Relaxed surfaces of Ti4Al5 (I4/mmm)

Miller indices refer to the conventional cell with roughly a = 8.7 Å, c = 3.8 Å. A slab's termination, or an adsorbate's site, needn't be the most stable one. Unless it was free, the lattice is the bulk crystal's, which may come from another functional.

A (301) slab (25 Al and 20 Ti atoms), relaxed in r2SCAN:
45
Lattice="8.4094 0 0 3.9295 7.4349 0 0 0 24.1028" pbc="T T F"
Al 3.943 0.728 7.299
Al 2.486 3.146 7.299
Al 5.282 3.183 7.348
Al 8.101 3.096 7.381
Al 6.522 5.715 7.381
Ti 6.716 0.696 7.495
Ti 3.754 5.613 7.495
Ti 1.123 0.677 7.598
Ti 9.346 5.631 7.627
Al 2.632 1.586 9.71
Al 5.452 1.598 9.732
Al 8.187 1.625 9.73
Ti 9.617 3.957 9.743
Al 3.96 4.074 9.732
Ti 6.746 4.065 9.71
Al 5.262 6.479 9.73
Ti 7.992 6.653 9.743
Ti 10.913 6.575 9.815
Al 5.576 0.02 12.042
Ti 4.069 2.452 11.983
Al 2.623 4.921 12.042
Al 0 0 12.051
Ti 6.975 2.381 12.051
Al 9.716 2.514 12.061
Ti 8.27 4.983 12.12
Ti 5.364 5.054 12.051
Al 6.763 7.415 12.061
Ti 1.426 0.859 14.288
Ti 4.347 0.782 14.36
Al 7.077 0.956 14.373
Ti 5.593 3.37 14.393
Al 8.379 3.361 14.371
Ti 2.722 3.478 14.36
Al 4.152 5.81 14.373
Al 6.887 5.837 14.371
Al 9.707 5.849 14.393
Ti 2.993 1.803 16.476
Ti 11.216 6.758 16.505
Ti 8.585 1.822 16.608
Ti 5.622 6.738 16.608
Al 5.816 1.719 16.722
Al 4.238 4.339 16.722
Al 7.057 4.252 16.754
Al 9.853 4.289 16.804
Al 8.396 6.707 16.804

A (110) slab (15 Al and 12 Ti atoms), relaxed in r2SCAN:
27
Lattice="3.8323 0 0 1.9162 6.1379 0 0 0 31.1425" pbc="T T F"
Al 0 0 7.363
Ti 1.916 1.991 7.544
Ti 3.832 4.147 7.544
Al 1.916 0 9.43
Al 3.832 2.076 9.428
Al 1.916 4.062 9.428
Ti 1.916 1.985 11.419
Ti 3.832 4.153 11.419
Al 0 0 11.52
Al 1.916 0 13.489
Ti 3.832 1.972 13.595
Ti 1.916 4.166 13.595
Al 0 0 15.571
Al 1.916 2.083 15.571
Al 3.832 4.055 15.571
Ti 3.832 1.972 17.547
Ti 1.916 4.166 17.547
Al 1.916 0 17.654
Al 0 0 19.623
Ti 1.916 1.985 19.724
Ti 3.832 4.153 19.724
Al 1.916 0 21.712
Al 3.832 2.076 21.714
Al 1.916 4.062 21.714
Ti 1.916 1.991 23.599
Ti 3.832 4.147 23.599
Al 0 0 23.78

A (101) slab (20 Al and 16 Ti atoms), relaxed in r2SCAN:
36
Lattice="6.43 0 0 0.571 6.4046 0 0 0 27.5334" pbc="T T F"
Al 2.584 0.287 7.404
Al 0.516 2.548 7.404
Ti 5.052 4.621 7.467
Al 6.989 6.394 8.413
Ti 4.464 2.11 8.539
Ti 2.498 4.259 8.539
Ti 1.887 1.726 9.689
Al 6.431 3.9 9.672
Al 4.456 6.059 9.672
Al 5.851 1.47 10.84
Al 1.984 5.697 10.84
Ti 3.994 3.654 10.885
Ti 3.405 1.006 12.02
Ti 1.305 3.302 12.02
Al 5.865 5.365 12.016
Ti 0.743 0.679 13.138
Al 5.286 2.837 13.17
Al 3.295 5.013 13.17
Al 4.719 0.434 14.364
Ti 2.832 2.591 14.395
Al 0.851 4.662 14.364
Ti 6.6 2.264 15.513
Al 4.711 4.31 15.517
Ti 2.841 6.373 15.513
Ti 6.582 6.021 16.648
Al 4.154 1.8 16.693
Al 2.162 3.978 16.693
Ti 1.688 1.544 17.845
Al 6.12 3.616 17.861
Al 4.145 5.775 17.861
Ti 5.541 1.16 18.994
Ti 1.648 5.416 18.994
Al 3.587 3.281 19.12
Al 3.059 0.722 20.129
Al 0.991 2.983 20.129
Ti 5.524 5.054 20.066

A (100) slab (15 Al and 12 Ti atoms), relaxed in r2SCAN:
27
Lattice="3.8323 0 0 0 8.6803 0 0 0 26.4818" pbc="T T F"
Ti 0 0 7.531
Al 0 2.936 7.522
Al 0 5.745 7.522
Ti 1.916 1.498 8.894
Al 1.916 4.34 8.865
Ti 1.916 7.182 8.894
Ti 0 0 10.421
Al 0 2.883 10.375
Al 0 5.797 10.375
Al 1.916 1.485 11.76
Ti 1.916 4.34 11.786
Al 1.916 7.196 11.76
Al 0 0 13.241
Ti 0 2.753 13.241
Ti 0 5.927 13.241
Al 1.916 1.485 14.722
Ti 1.916 4.34 14.696
Al 1.916 7.196 14.722
Ti 0 0 16.061
Al 0 2.883 16.107
Al 0 5.797 16.107
Ti 1.916 1.498 17.588
Al 1.916 4.34 17.617
Ti 1.916 7.182 17.588
Ti 0 0 18.951
Al 0 2.936 18.959
Al 0 5.745 18.959
